Relaxed point defects in Nb2O5 (C2/m)

Each is one defect in a periodic cell, named by the atoms that it adds and removes. Nearby atoms may have rearranged, and its site needn't be the most stable one. Unless it was free, the lattice is the bulk crystal's, which may come from another functional.

One Nb vacancy (Nb17O45, charge -1), loosely relaxed in r2SCAN:
62
Lattice="-6.5012 -5.7359 3.9744 6.5012 -5.7359 -3.9744 6.3404 -5.7359 7.9721" pbc="T T T"
O 4.771 -5.553 -2.059
Nb 4.44 -9.598 -0.25
Nb 4.59 -5.657 -0.245
O 6.417 -9.413 0.032
O 4.111 -7.513 -0.037
O 2.449 -5.697 0.007
O 3.961 -3.743 0.003
O 2.488 -9.458 0.182
Nb 1.932 -7.675 0.292
Nb 1.824 -3.87 0.305
O 1.133 -1.193 0.772
O -2.04 -7.576 1.923
O 4.65 -5.582 1.949
O -1.977 -3.736 1.92
O 4.589 -9.351 1.95
O 8.358 -9.49 2.101
O 1.844 -7.423 2.091
O 1.925 -3.806 2.103
Nb 4.505 -13.379 3.726
Nb 4.556 -9.53 3.729
Nb -1.924 -7.581 3.727
Nb 11.078 -11.568 3.808
Nb 4.524 -5.694 3.756
O 0.039 -11.377 3.907
O 3.961 -11.423 3.888
O 2.341 -9.541 3.917
O -4.351 -7.609 3.887
O 2.288 -13.31 3.961
O 6.383 -13.331 3.957
O 8.939 -11.486 4.009
O 6.427 -9.712 4.039
O 10.525 -9.567 3.982
O -0.062 -7.825 3.963
O 3.991 -7.599 3.993
O 4.01 -3.781 4.037
O 6.379 -5.818 4.102
O -2.076 -5.718 4.08
O 2.34 -5.685 4.07
Nb 1.83 -7.625 4.23
Nb 8.334 -9.588 4.28
Nb 1.748 -3.772 4.271
Nb 1.858 -11.428 4.39
O 4.359 -13.267 5.904
O 4.412 -9.483 5.91
O -2.14 -7.648 5.905
O 1.792 -7.582 6.035
O 4.603 -5.645 5.995
O 8.237 -13.272 6.064
O 1.801 -11.402 6.143
O 8.325 -9.582 6.077
Nb 4.485 -13.424 7.713
Nb 4.425 -9.62 7.719
O 6.487 -6.383 7.873
O 2.271 -13.413 8.05
O 6.344 -13.428 7.963
O 3.91 -11.481 7.98
O 6.295 -9.804 7.972
O 2.239 -9.542 8.004
O 3.923 -7.683 7.975
Nb 1.788 -7.655 8.244
Nb 1.782 -11.498 8.419
O 1.891 -11.32 10.135

One Nb vacancy (Nb17O45, charge +1), loosely relaxed in r2SCAN:
62
Lattice="-6.5012 -5.7359 3.9744 6.5012 -5.7359 -3.9744 6.3404 -5.7359 7.9721" pbc="T T T"
O 4.592 -5.79 -2.046
Nb 4.603 -9.61 -0.261
Nb 4.581 -5.78 -0.247
O 2.381 -9.656 0.05
O 6.476 -9.321 0.004
O 4.048 -7.667 0.065
O 2.442 -5.763 0.05
O 4.121 -3.926 0.066
O 0.05 -11.285 0.326
Nb 1.916 -7.604 0.305
Nb 1.968 -3.757 0.331
O 4.415 -9.54 1.932
O -1.988 -7.716 1.932
O -2.04 -3.842 1.912
O 4.846 -5.804 2.018
O 8.347 -9.474 2.096
O 1.961 -7.696 2.101
O 1.919 -4.008 2.124
O 0.075 -11.545 3.704
Nb 4.531 -9.564 3.724
Nb -2.023 -7.616 3.74
O 2.339 -13.366 3.846
Nb 4.555 -13.416 3.752
Nb 10.985 -11.462 3.78
Nb 4.49 -5.773 3.786
O 3.949 -11.501 3.855
O 2.298 -9.647 3.903
O 8.819 -11.478 3.964
O 6.403 -9.597 4.01
O 10.419 -9.545 3.979
O -0.053 -7.822 4.003
O 4.014 -7.679 4.047
O -2.002 -5.741 4.023
O 4.01 -3.855 4.038
O 6.413 -13.281 4.138
O -3.991 -7.707 4.122
O 2.355 -5.774 4.124
Nb 1.846 -11.505 4.201
Nb 8.295 -9.56 4.314
Nb 1.76 -7.699 4.287
Nb 1.825 -3.815 4.267
O 4.317 -9.698 5.926
O -1.89 -7.785 5.95
O 4.275 -13.338 5.957
O 1.655 -11.551 6.049
O 4.683 -5.768 5.976
O 8.41 -13.447 6.087
O 8.316 -9.691 6.097
O 1.844 -7.844 6.091
Nb 4.529 -9.558 7.727
Nb 4.49 -13.367 7.758
O 6.362 -13.321 7.924
Nb 1.758 -11.453 7.914
O 6.375 -9.518 7.948
O 3.973 -7.661 7.933
O 3.912 -11.476 8.025
O 2.239 -9.609 8.094
O 2.213 -13.324 8.218
O -0.056 -11.426 8.214
Nb 1.805 -7.628 8.269
O 1.374 -10.217 10.864
O 0.936 -11.444 11.268

One Nb vacancy (Nb17O45, charge +3, atomic moments summing to 1.7 μB), loosely relaxed in r2SCAN:
62
Lattice="-6.5012 -5.7359 3.9744 6.5012 -5.7359 -3.9744 6.3404 -5.7359 7.9721" pbc="T T T"
O 4.72 -5.766 -2.078
Nb 4.596 -5.705 -0.259
Nb 4.823 -9.49 -0.243
O 6.63 -9.204 -0.04
O 3.957 -7.668 -0.017
O 2.423 -5.653 0.036
O 4.138 -3.869 -0.02
O 0.043 -3.628 0.032
O 1.538 -10.008 0.107
O 0.177 -0.377 0.089
Nb 1.904 -7.425 0.288
Nb 1.973 -3.627 0.359
O 4.405 -9.441 1.892
O -1.998 -3.812 1.945
O 1.964 -7.761 2.047
O -2.046 -7.602 1.955
O 4.817 -5.801 1.982
O 8.4 -9.522 2.121
O 1.995 -3.99 2.124
O -4.487 -4.823 3.093
Nb 4.579 -13.378 3.731
O 0.073 -11.541 3.702
Nb 4.525 -9.541 3.69
O 3.969 -11.468 3.804
Nb 10.739 -11.459 3.813
Nb -1.956 -7.487 3.753
Nb 4.548 -5.779 3.77
O 2.405 -13.354 3.856
O 2.311 -9.629 3.926
O -0.009 -7.673 3.938
O 8.75 -11.486 4.035
O 6.391 -9.566 3.983
O 4.084 -3.849 4.039
Nb 1.859 -11.498 4.148
O 10.41 -9.533 4.062
O 4.027 -7.659 4.064
O 2.412 -5.772 4.113
O -2.013 -5.604 4.057
O 6.412 -13.172 4.188
O -3.941 -7.585 4.223
Nb 8.251 -9.507 4.349
Nb 1.799 -7.682 4.313
Nb 1.977 -3.826 4.301
O 4.366 -9.641 5.94
O -1.806 -7.805 5.937
O 4.28 -13.365 5.965
O 1.624 -11.534 5.985
O 4.631 -5.717 6.045
O 8.278 -9.609 6.129
O 1.775 -7.836 6.115
O 8.328 -13.635 6.166
Nb 4.542 -9.547 7.743
Nb 4.484 -13.349 7.76
Nb 1.766 -11.468 7.831
O 6.341 -13.24 7.96
O 3.899 -11.452 7.996
O 3.879 -7.673 7.973
O 2.203 -9.632 8.102
O 2.212 -13.318 8.175
O -0.039 -11.481 8.234
Nb 1.763 -7.706 8.335
O 0.689 -12.141 11.044

One Nb vacancy (Nb17O45, charge -2, atomic moments summing to 0.9 μB), loosely relaxed in r2SCAN:
62
Lattice="-6.5012 -5.7359 3.9744 6.5012 -5.7359 -3.9744 6.3404 -5.7359 7.9721" pbc="T T T"
O 7.196 -6.434 -2.756
O 4.622 -5.647 -2.068
Nb 4.405 -9.61 -0.268
Nb 4.596 -5.718 -0.255
O 6.402 -9.295 -0.002
O 4.107 -7.584 -0.002
O 2.455 -5.719 0.007
O 4.114 -3.856 0.038
O 2.466 -9.496 0.114
O 0.056 -0.241 0.159
Nb 1.951 -7.668 0.284
Nb 1.957 -3.777 0.278
O 4.55 -9.436 1.941
O -1.949 -7.644 1.892
O -2.005 -3.8 1.898
O 4.628 -5.711 1.962
O 8.325 -9.51 2.065
O 1.915 -7.509 2.093
O 1.922 -3.897 2.088
Nb 4.502 -13.398 3.716
Nb 4.515 -9.516 3.725
Nb -2.074 -7.576 3.696
Nb 10.959 -11.469 3.778
Nb 4.494 -5.722 3.758
O 2.316 -13.336 3.901
O 3.96 -11.452 3.854
O 0.041 -11.448 3.872
O 2.322 -9.571 3.897
O 6.389 -13.33 4.03
O 8.863 -11.465 3.954
O 6.398 -9.604 4.041
O 10.478 -9.522 3.953
O -0.086 -7.905 3.989
O -4.011 -7.695 4.001
O 4 -7.627 4.037
O 3.992 -3.81 4.022
O -1.861 -5.722 4.061
O 2.286 -5.717 4.074
O 6.383 -5.748 4.052
Nb 8.303 -9.538 4.243
Nb 1.723 -7.66 4.228
Nb 1.713 -3.783 4.222
Nb 1.863 -11.454 4.353
O 4.387 -13.278 5.902
O 4.371 -9.617 5.911
O -1.96 -7.711 5.907
O 8.338 -13.302 6.045
O 8.343 -9.622 6.04
O 1.836 -7.649 6.044
O 4.661 -5.673 5.97
O 1.813 -11.458 6.104
Nb 4.495 -13.355 7.709
Nb 4.5 -9.569 7.719
O 6.368 -13.365 7.925
O 6.367 -9.582 7.926
O 3.953 -7.665 7.937
O 2.271 -13.376 8.027
O 3.942 -11.459 8.014
O 2.249 -9.55 8.012
Nb 1.787 -7.662 8.221
Nb 1.773 -11.463 8.406
O 1.822 -11.439 10.143

One Nb vacancy (Nb17O45, atomic moments summing to 0.9 μB), loosely relaxed in r2SCAN:
62
Lattice="-6.5012 -5.7359 3.9744 6.5012 -5.7359 -3.9744 6.3404 -5.7359 7.9721" pbc="T T T"
O 4.845 -5.685 -2.113
Nb 4.611 -5.723 -0.291
Nb 4.445 -9.61 -0.214
O 6.423 -9.3 0.014
O 0.051 -7.638 -0.027
O 4.135 -7.573 0.017
O 2.499 -5.725 -0.013
O 4.143 -3.878 0.042
O 0.049 -3.827 0.002
O 0.174 -0.172 0.013
O 2.498 -9.494 0.206
Nb 1.982 -7.671 0.341
Nb 1.986 -3.795 0.345
O -2.014 -7.61 1.94
O -2.06 -3.835 1.946
O 4.609 -9.415 2
O 4.681 -5.72 1.985
O 8.32 -9.397 2.13
O 1.945 -7.45 2.141
O 1.979 -3.956 2.148
Nb 4.518 -13.407 3.777
Nb 10.923 -11.469 3.78
Nb 4.52 -9.522 3.775
Nb -2.045 -7.587 3.754
Nb 4.408 -5.733 3.762
O 2.315 -13.328 3.889
O 0.088 -11.477 3.865
O 3.956 -11.459 3.866
O 2.312 -9.599 3.881
O 8.835 -11.466 3.964
O 10.46 -9.534 3.982
O -0.078 -7.92 4.002
O -3.991 -7.7 4.13
O 3.976 -7.639 4.085
O 6.377 -5.834 4.059
O -1.885 -5.729 4.119
O 3.997 -3.819 4.087
O 6.39 -13.316 4.152
O 6.392 -9.629 4.157
O 2.286 -5.721 4.18
Nb 1.876 -11.465 4.321
Nb 8.28 -9.553 4.306
Nb 1.724 -7.683 4.279
Nb 1.725 -3.776 4.287
O 4.29 -13.253 5.982
O 4.309 -9.647 5.985
O -1.917 -7.746 5.973
O 4.673 -5.703 5.974
O 8.399 -13.33 6.091
O 1.779 -11.454 6.135
O 8.405 -9.601 6.091
O 1.813 -7.748 6.096
Nb 4.532 -13.359 7.779
Nb 4.526 -9.576 7.785
O 3.953 -7.657 7.963
Nb 1.716 -11.471 8.086
O 3.905 -11.464 8.06
O 2.212 -9.597 8.128
O 2.217 -13.324 8.194
Nb 1.778 -7.654 8.279
O 1.389 -11.114 10.254
O 0.65 -12.093 10.811

One Nb vacancy (Nb17O45, charge +2, atomic moments summing to 0.9 μB), loosely relaxed in r2SCAN:
62
Lattice="-6.5012 -5.7359 3.9744 6.5012 -5.7359 -3.9744 6.3404 -5.7359 7.9721" pbc="T T T"
O 4.698 -5.804 -2.059
Nb 4.704 -9.571 -0.223
Nb 4.564 -5.755 -0.245
O 6.54 -9.256 -0.03
O 3.998 -7.668 0.023
O 4.103 -3.902 0.012
O 0.029 -3.742 0.005
O 2.305 -9.791 0.128
O 2.41 -5.733 0.051
O 0.161 -11.194 0.223
Nb 1.91 -7.551 0.291
Nb 1.961 -3.687 0.333
O 4.451 -9.467 1.939
O -2.014 -7.654 1.936
O 4.805 -5.812 1.998
O -2.039 -3.843 1.953
O 8.354 -9.505 2.109
O 1.961 -7.745 2.077
O 1.975 -3.979 2.117
O -4.478 -4.686 2.952
Nb 4.551 -13.414 3.741
O 0.055 -11.549 3.725
Nb 4.522 -9.562 3.734
Nb -2.018 -7.562 3.74
O 2.358 -13.37 3.843
O 3.953 -11.496 3.82
Nb 10.846 -11.48 3.814
Nb 4.505 -5.79 3.781
O 2.3 -9.651 3.898
O 8.796 -11.494 3.996
O 6.39 -9.615 4.031
O 10.407 -9.555 4.019
O -0.052 -7.813 3.977
O 6.399 -13.235 4.149
O 4.01 -7.677 4.074
O -4.007 -7.627 4.112
O 2.362 -5.783 4.107
O -1.955 -5.698 4.089
O 4.034 -3.867 4.062
Nb 1.842 -11.51 4.156
Nb 8.264 -9.543 4.333
Nb 1.756 -7.704 4.291
Nb 1.886 -3.829 4.282
O -1.885 -7.83 5.942
O 4.254 -13.344 5.961
O 1.658 -11.554 6.008
O 4.321 -9.688 5.953
O 4.657 -5.777 6.027
O 8.366 -13.53 6.107
O 8.31 -9.682 6.113
O 1.809 -7.855 6.097
Nb 4.483 -13.376 7.758
Nb 4.523 -9.577 7.755
O 6.351 -13.363 7.92
Nb 1.752 -11.477 7.855
O 3.897 -11.482 8.022
O 3.933 -7.676 7.967
O 2.208 -9.636 8.109
O 2.2 -13.335 8.21
O -0.06 -11.472 8.218
Nb 1.771 -7.679 8.285
O 0.642 -11.337 11.039

One Nb vacancy (Nb17O45, charge +3, atomic moments summing to 1.7 μB), loosely relaxed in HSE06:
62
Lattice="-6.5012 -5.7359 3.9744 6.5012 -5.7359 -3.9744 6.3404 -5.7359 7.9721" pbc="T T T"
O 4.747 -5.74 -2.089
Nb 4.625 -5.694 -0.281
Nb 4.844 -9.473 -0.23
O 1.577 -10.014 -0.007
O 6.638 -9.174 -0.025
O 3.963 -7.656 -0.018
O 0.008 -7.474 0.005
O 4.166 -3.882 -0.016
O 0.056 -3.656 0.044
O 0.095 -0.662 -0.03
O 2.451 -5.637 0.061
Nb 1.907 -7.398 0.288
Nb 1.994 -3.634 0.362
O 4.419 -9.455 1.912
O 1.964 -7.77 2.024
O -2.002 -7.598 1.976
O 4.812 -5.793 2.003
O -1.962 -3.789 1.971
O 8.388 -9.525 2.114
O 1.977 -3.933 2.12
O -4.437 -4.78 2.98
Nb 4.568 -13.375 3.743
O 0.094 -11.539 3.709
Nb 4.521 -9.53 3.698
O 3.97 -11.459 3.84
Nb 10.679 -11.446 3.817
Nb -1.947 -7.469 3.761
Nb 4.542 -5.771 3.771
O 2.412 -13.338 3.91
O 8.718 -11.476 4.04
O 2.326 -9.624 3.953
O 6.383 -9.511 3.985
O -0.002 -7.715 3.969
O -1.976 -5.593 4.039
O 4.064 -3.839 4.026
O 10.385 -9.516 4.071
O 4.02 -7.65 4.053
O 2.408 -5.761 4.089
O 6.409 -13.271 4.182
Nb 1.871 -11.487 4.179
O -3.903 -7.609 4.199
Nb 8.24 -9.478 4.35
Nb 1.8 -7.677 4.317
Nb 1.979 -3.823 4.308
O 4.324 -13.363 6.005
O 1.615 -11.515 6
O 4.401 -9.617 5.978
O -1.813 -7.758 5.963
O 8.255 -9.603 6.111
O 1.798 -7.796 6.103
O 4.594 -5.68 6.067
O 8.324 -13.583 6.161
O 6.985 -6.739 6.929
Nb 4.491 -13.33 7.788
Nb 1.754 -11.457 7.84
Nb 4.558 -9.538 7.766
O 3.889 -11.439 7.996
O 3.871 -7.668 7.984
O 2.191 -9.629 8.129
O 2.211 -13.293 8.2
O -0.045 -11.479 8.236
Nb 1.758 -7.714 8.342

One Nb vacancy (Nb17O45, charge +2, atomic moments summing to 0.9 μB), loosely relaxed in HSE06:
62
Lattice="-6.5012 -5.7359 3.9744 6.5012 -5.7359 -3.9744 6.3404 -5.7359 7.9721" pbc="T T T"
O 4.712 -5.814 -2.053
Nb 4.574 -5.771 -0.256
Nb 4.703 -9.585 -0.221
O 6.538 -9.334 -0.019
O 4 -7.676 0.031
O 2.432 -5.742 0.042
O 4.118 -3.937 0.012
O 0.03 -3.764 0.021
O 2.304 -9.733 0.081
O 0.14 -11.073 0.191
Nb 1.904 -7.557 0.294
Nb 1.969 -3.723 0.329
O 4.463 -9.506 1.956
O -1.994 -7.663 1.952
O 4.774 -5.815 2.025
O -2.013 -3.843 1.968
O 8.344 -9.537 2.088
O 1.942 -7.742 2.063
O 1.947 -3.951 2.105
O -4.513 -4.642 2.939
Nb 4.538 -13.42 3.739
Nb 4.519 -9.571 3.734
Nb -2.006 -7.575 3.741
O 0.067 -11.55 3.764
Nb 10.794 -11.481 3.823
Nb 4.51 -5.798 3.789
O 2.362 -13.373 3.903
O 3.953 -11.503 3.854
O 2.311 -9.655 3.937
O 8.782 -11.493 3.996
O 6.385 -9.599 4.022
O 10.386 -9.553 4.03
O -0.04 -7.802 3.99
O 4.024 -3.873 4.039
O 6.394 -13.296 4.117
O -3.977 -7.688 4.093
O 4.012 -7.685 4.051
O 2.376 -5.789 4.092
O -1.971 -5.712 4.051
Nb 1.848 -11.513 4.181
Nb 8.254 -9.532 4.325
Nb 1.766 -7.705 4.288
Nb 1.892 -3.85 4.278
O 4.323 -13.383 5.983
O 1.671 -11.546 6.016
O 4.367 -9.656 5.976
O -1.899 -7.796 5.955
O 8.341 -13.49 6.083
O 8.279 -9.66 6.087
O 1.819 -7.813 6.079
O 4.637 -5.779 6.056
Nb 4.486 -13.377 7.768
Nb 4.534 -9.572 7.764
Nb 1.762 -11.475 7.858
O 6.347 -13.346 7.95
O 3.898 -11.484 8.007
O 3.921 -7.679 7.984
O 2.211 -9.635 8.083
O 2.205 -13.332 8.172
O -0.046 -11.476 8.192
Nb 1.761 -7.691 8.278
O 0.621 -11.225 11.045

One Nb vacancy (Nb17O45, charge +1), loosely relaxed in HSE06:
62
Lattice="-6.5012 -5.7359 3.9744 6.5012 -5.7359 -3.9744 6.3404 -5.7359 7.9721" pbc="T T T"
O 4.597 -5.803 -2.027
Nb 4.612 -9.624 -0.256
Nb 4.58 -5.793 -0.248
O 2.371 -9.635 0.029
O 6.482 -9.386 0
O 2.45 -5.763 0.05
O 0.03 -3.791 -0.005
O 4.032 -7.678 0.063
O 4.125 -3.947 0.054
O 0.011 -11.243 0.295
Nb 1.906 -7.593 0.306
Nb 1.969 -3.766 0.323
O -1.977 -7.706 1.948
O -2.016 -3.854 1.933
O 4.442 -9.55 1.953
O 4.81 -5.808 2.042
O 8.336 -9.499 2.071
O 1.939 -7.698 2.083
O 1.908 -3.97 2.104
Nb 4.554 -13.421 3.748
O 0.081 -11.551 3.744
Nb 4.533 -9.572 3.729
Nb -2.007 -7.624 3.739
Nb 10.958 -11.462 3.784
Nb 4.499 -5.779 3.795
O 2.347 -13.37 3.891
O 3.951 -11.507 3.868
O 2.309 -9.651 3.932
O 8.804 -11.478 3.98
O 6.401 -9.598 4.002
O 10.403 -9.546 3.988
O -0.036 -7.805 3.999
O 4.015 -7.684 4.035
O -2.01 -5.75 4.013
O 4.01 -3.86 4.022
O 6.412 -13.305 4.111
O -3.962 -7.741 4.103
O 2.372 -5.777 4.102
Nb 1.851 -11.507 4.204
Nb 8.287 -9.56 4.307
Nb 1.771 -7.698 4.283
Nb 1.835 -3.832 4.26
O 4.362 -9.674 5.948
O 4.332 -13.358 5.973
O 1.672 -11.537 6.038
O -1.886 -7.766 5.961
O 4.666 -5.767 5.996
O 8.379 -13.414 6.068
O 8.292 -9.66 6.075
O 1.835 -7.808 6.072
Nb 4.532 -9.557 7.737
Nb 4.489 -13.372 7.761
Nb 1.766 -11.457 7.892
O 3.96 -7.662 7.945
O 6.354 -13.31 7.953
O 3.913 -11.479 8.013
O 2.242 -9.614 8.077
O 2.221 -13.327 8.17
O -0.04 -11.447 8.189
Nb 1.798 -7.635 8.265
O 1.353 -10.163 10.913
O 0.909 -11.384 11.288

One Nb vacancy (Nb17O45, atomic moments summing to 0.9 μB), loosely relaxed in HSE06:
62
Lattice="-6.5012 -5.7359 3.9744 6.5012 -5.7359 -3.9744 6.3404 -5.7359 7.9721" pbc="T T T"
O 4.823 -5.694 -2.104
Nb 4.625 -5.721 -0.3
Nb 4.466 -9.603 -0.214
O 6.446 -9.336 0.032
O 0.047 -7.635 0.003
O 4.149 -7.557 0.019
O 2.524 -5.722 -0.003
O 4.151 -3.887 0.037
O 0.046 -3.829 0.018
O 0.109 -0.189 -0.041
O 2.543 -9.452 0.189
Nb 1.991 -7.657 0.341
Nb 1.991 -3.801 0.342
O 4.598 -9.453 2.013
O -1.994 -7.612 1.958
O 4.669 -5.72 2.008
O -2.017 -3.832 1.962
O 8.316 -9.432 2.117
O 1.937 -7.493 2.128
O 1.955 -3.924 2.131
Nb 4.521 -13.402 3.774
Nb 10.884 -11.467 3.779
Nb 4.522 -9.527 3.775
Nb -2.031 -7.586 3.755
Nb 4.417 -5.731 3.763
O 2.329 -13.324 3.939
O 0.107 -11.468 3.884
O 3.957 -11.46 3.894
O 2.327 -9.601 3.936
O 8.813 -11.466 3.984
O 10.444 -9.532 3.997
O -0.058 -7.873 4.006
O 6.391 -13.333 4.129
O 6.394 -9.613 4.126
O -3.966 -7.737 4.105
O 3.984 -7.641 4.062
O 6.389 -5.787 4.059
O -1.928 -5.727 4.089
O 2.306 -5.723 4.146
O 3.998 -3.815 4.061
Nb 1.883 -11.464 4.336
Nb 8.275 -9.545 4.305
Nb 1.738 -7.673 4.284
Nb 1.741 -3.783 4.289
O 4.35 -13.284 6.001
O 4.364 -9.628 6.001
O -1.914 -7.719 5.986
O 4.607 -5.705 5.984
O 8.365 -13.325 6.079
O 1.791 -11.458 6.144
O 8.362 -9.6 6.076
O 1.806 -7.722 6.085
Nb 4.54 -13.358 7.789
Nb 4.536 -9.574 7.791
O 3.93 -7.66 7.969
Nb 1.721 -11.467 8.072
O 3.913 -11.463 8.051
O 2.216 -9.602 8.134
O 2.216 -13.319 8.174
Nb 1.772 -7.66 8.282
O 1.338 -11.169 10.249
O 0.568 -12.092 10.765

One Nb vacancy (Nb17O45, charge -1), loosely relaxed in HSE06:
62
Lattice="-6.5012 -5.7359 3.9744 6.5012 -5.7359 -3.9744 6.3404 -5.7359 7.9721" pbc="T T T"
O 4.74 -5.58 -2.046
Nb 4.461 -9.584 -0.246
Nb 4.584 -5.644 -0.25
O 6.438 -9.405 0.039
O 0.008 -7.686 0.007
O 4.122 -7.496 -0.03
O 2.449 -5.694 0.003
O 3.942 -3.726 -0.004
O 2.078 -1.863 -0.036
O 2.519 -9.425 0.159
Nb 1.941 -7.662 0.29
Nb 1.816 -3.873 0.309
O 1.075 -1.18 0.766
O -2.007 -7.576 1.947
O -1.966 -3.758 1.94
O 4.595 -9.391 1.968
O 4.622 -5.601 1.956
O 8.34 -9.502 2.09
O 1.861 -7.462 2.079
O 1.888 -3.815 2.092
Nb 4.511 -13.371 3.731
Nb 4.559 -9.525 3.736
Nb -1.904 -7.567 3.734
Nb 4.527 -5.688 3.744
Nb 11.066 -11.573 3.799
O 0.033 -11.354 3.914
O 3.961 -11.423 3.901
O 2.354 -9.538 3.935
O 2.306 -13.308 3.976
O 6.387 -13.332 3.956
O 8.929 -11.49 4.018
O 6.429 -9.672 4.032
O 10.527 -9.572 3.989
O -0.051 -7.79 3.964
O 4.001 -7.601 3.993
O 4.017 -3.779 4.023
O 6.373 -5.787 4.076
O -2.072 -5.708 4.061
O 2.343 -5.687 4.061
Nb 1.843 -7.617 4.23
Nb 8.336 -9.584 4.281
Nb 1.759 -3.771 4.274
Nb 1.856 -11.424 4.375
O 4.408 -13.295 5.927
O 4.435 -9.51 5.931
O -2.101 -7.644 5.922
O 8.231 -13.305 6.046
O 1.799 -7.601 6.016
O 4.58 -5.677 6.003
O 1.797 -11.41 6.112
O 8.289 -9.584 6.061
Nb 4.495 -13.426 7.72
Nb 4.423 -9.621 7.722
O 6.461 -6.39 7.882
O 3.91 -11.483 7.977
O 6.29 -9.787 7.989
O 2.252 -9.541 7.999
O 3.919 -7.688 7.98
O 2.289 -13.418 8.053
Nb 1.788 -7.654 8.242
Nb 1.785 -11.495 8.383
O 1.848 -11.33 10.089

One Nb vacancy (Nb17O45, charge -2, atomic moments summing to 0.9 μB), loosely relaxed in HSE06:
62
Lattice="-6.5012 -5.7359 3.9744 6.5012 -5.7359 -3.9744 6.3404 -5.7359 7.9721" pbc="T T T"
O 7.139 -6.413 -2.773
O 4.614 -5.661 -2.06
Nb 4.426 -9.603 -0.265
Nb 4.603 -5.717 -0.265
O 6.426 -9.328 0.007
O 4.114 -7.57 -0.003
O 2.466 -5.717 0.002
O 4.117 -3.866 0.035
O 2.5 -9.46 0.098
O 0 -0.233 0.169
Nb 1.957 -7.658 0.279
Nb 1.959 -3.785 0.279
O -1.935 -7.639 1.913
O -1.981 -3.802 1.919
O 4.561 -9.455 1.96
O 4.624 -5.716 1.97
O 8.312 -9.516 2.056
O 1.902 -7.523 2.074
O 1.909 -3.887 2.073
Nb 4.505 -13.397 3.725
Nb 4.512 -9.519 3.731
Nb -2.06 -7.582 3.702
Nb 4.502 -5.723 3.749
Nb 10.922 -11.466 3.768
O 2.329 -13.339 3.931
O 3.959 -11.453 3.873
O 0.045 -11.45 3.894
O 2.332 -9.571 3.926
O 6.389 -13.342 4.028
O 8.844 -11.463 3.958
O 6.394 -9.592 4.033
O 10.461 -9.519 3.96
O -0.066 -7.874 3.989
O -3.984 -7.729 4.005
O 4.006 -7.628 4.022
O -1.885 -5.722 4.039
O 6.378 -5.746 4.044
O 4.003 -3.81 4.008
O 2.297 -5.718 4.061
Nb 8.293 -9.53 4.245
Nb 1.738 -7.654 4.229
Nb 1.732 -3.789 4.227
Nb 1.865 -11.456 4.351
O 4.418 -13.293 5.925
O 4.408 -9.606 5.931
O -1.946 -7.695 5.929
O 8.316 -13.307 6.027
O 8.316 -9.615 6.025
O 1.816 -7.647 6.031
O 4.635 -5.678 5.976
O 1.811 -11.458 6.089
Nb 4.499 -13.358 7.719
Nb 4.502 -9.565 7.726
O 6.366 -13.369 7.937
O 6.363 -9.581 7.941
O 3.941 -7.665 7.935
O 2.277 -13.378 8.024
O 3.944 -11.459 8.009
O 2.259 -9.546 8.009
Nb 1.783 -7.666 8.22
Nb 1.773 -11.462 8.376
O 1.794 -11.442 10.097

One Nb vacancy (Nb17O45, charge -3), loosely relaxed in HSE06:
62
Lattice="-6.5012 -5.7359 3.9744 6.5012 -5.7359 -3.9744 6.3404 -5.7359 7.9721" pbc="T T T"
O 4.852 -5.735 -2.147
Nb 4.609 -5.736 -0.343
Nb 4.429 -9.612 -0.228
O 2.502 -9.482 0.015
O 6.427 -9.277 0.048
O 0.038 -7.611 0.01
O 4.106 -7.586 -0.034
O 2.423 -5.735 -0.039
O 0.037 -3.86 0.011
O 4.105 -3.886 -0.035
Nb 1.963 -7.671 0.284
O 6.397 -5.733 0.253
Nb 1.964 -3.8 0.285
O 4.281 -5.736 1.902
O 4.554 -9.481 1.993
O -1.911 -7.621 1.957
O -1.913 -3.849 1.957
O 1.605 -11.473 2.125
O 8.328 -9.54 2.094
O 1.922 -7.638 2.083
O 1.921 -3.832 2.083
Nb 11.189 -11.471 3.593
Nb -2.071 -7.596 3.746
Nb 4.39 -5.736 3.668
Nb 4.513 -13.402 3.772
Nb 1.784 -11.472 3.841
Nb 4.514 -9.542 3.772
O 4.004 -11.472 3.903
O 6.238 -5.734 3.858
O 8.866 -11.471 4.019
O 2.376 -9.569 4.05
O 10.567 -9.561 3.955
O -0.073 -7.933 4.022
O -3.998 -7.725 3.989
O 3.984 -7.654 4.029
O 2.162 -5.736 4.007
O 3.984 -3.818 4.029
O 2.376 -13.375 4.05
O 6.422 -13.36 4.053
O 6.422 -9.584 4.052
O -1.882 -5.736 4.073
Nb 8.32 -9.589 4.253
Nb 1.726 -7.682 4.261
Nb 1.725 -3.79 4.261
O 4.158 -5.735 5.882
O 4.479 -13.296 5.969
O 8.334 -13.33 6.039
O 4.479 -9.647 5.969
O 8.33 -9.611 6.039
O -1.945 -7.726 5.967
O 1.828 -7.665 6.068
O 1.776 -11.472 6.229
Nb 4.505 -13.367 7.765
Nb 4.505 -9.575 7.765
O 4.068 -7.644 7.929
Nb 1.689 -11.471 8
O 2.306 -13.385 8.103
O 3.918 -11.471 8.061
O 2.306 -9.556 8.101
Nb 1.818 -7.617 8.228
O 1.02 -11.47 10.078
O 0.023 -11.471 11.056
